Relaxed point defects in SbPO5 (C2/c)

Each is one defect in a periodic cell, named by the atoms that it adds and removes. Nearby atoms may have rearranged, and its site needn't be the most stable one. Unless it was free, the lattice is the bulk crystal's, which may come from another functional.

One Sb vacancy (O60P12Sb11, net moment 1 μB), relaxed in r2SCAN+rVV10:
83
Lattice="6.7484 -8.0577 0.049 3.1008 8.0577 -6.3086 9.8492 24.1731 -6.2597" pbc="T T T"
O 14.78 28.64 -11.905
O 18.146 24.466 -11.745
P 15.496 21.404 -10.968
P 12.137 25.465 -11.043
O 12.181 28.891 -10.981
O 15.637 24.775 -10.806
O 11.143 26.344 -10.277
O 14.439 22.258 -10.243
O 12.857 24.523 -10.081
O 16.234 20.491 -9.983
Sb 11.432 20.089 -9.388
Sb 18.098 20.102 -9.393
Sb 14.634 24.026 -9.363
Sb 14.761 16.114 -9.326
O 13.218 19.49 -8.864
O 13.279 11.626 -8.79
O 9.875 23.663 -8.793
O 9.889 15.678 -8.693
O 11.638 13.895 -8.532
O 8.298 17.913 -8.543
O 15.022 17.855 -8.469
O 11.633 21.884 -8.523
O 7.09 15.429 -7.964
O 10.599 11.275 -7.866
P 13.999 10.72 -7.775
O 13.983 15.318 -7.758
O 10.63 19.34 -7.817
P 10.612 22.772 -7.788
P 10.607 14.727 -7.742
P 14.013 18.797 -7.709
O 6.161 9.821 -7.078
O 12.956 9.838 -7.065
O 9.574 13.803 -7.084
O 9.583 21.882 -7.06
O 12.99 17.839 -6.974
O 11.315 7.554 -6.886
O 7.987 11.539 -6.88
O 7.974 19.655 -6.805
O 11.335 15.56 -6.686
Sb 6.444 8.025 -6.262
Sb 9.823 12.002 -6.254
Sb 9.853 20.095 -6.256
Sb 13.167 8.021 -6.225
Sb 13.205 16.062 -6.187
O 8.288 16.539 -5.759
O 8.336 8.476 -5.736
O 11.685 12.481 -5.707
O 9.793 4.48 -5.572
O 6.727 6.23 -5.455
O 10.095 10.216 -5.46
O 6.594 14.243 -5.537
O 10.079 18.28 -5.453
O 11.602 4.286 -5.372
O 13.428 14.248 -5.354
O 9.185 5.109 -4.664
P 5.712 5.367 -4.695
P 9.061 9.351 -4.699
O 9.056 12.776 -4.69
O 5.918 8.781 -4.616
O 12.427 8.755 -4.636
P 5.655 13.385 -4.64
P 8.74 0.97 -4.203
O 8.247 2.408 -4.177
O 10.229 0.844 -4.063
O 8.055 10.259 -3.974
O 4.735 6.278 -3.917
O 11.431 6.25 -3.833
O 6.492 4.486 -3.709
O 9.803 8.463 -3.695
O 6.508 12.603 -3.633
Sb 8.326 4.039 -3.055
Sb 5.008 8.088 -3.107
O 8.153 0.307 -2.909
O 3.344 3.519 -2.513
O 8.507 -2.18 -2.441
O 5.064 1.671 -2.294
O 6.306 -1.025 -2.108
P 7.804 -0.925 -1.987
O 3.873 -0.806 -1.588
O 7.503 -4.687 -1.468
P 4.092 2.604 -1.54
O 4.827 -4.42 -0.555
O 1.463 -0.527 -0.473
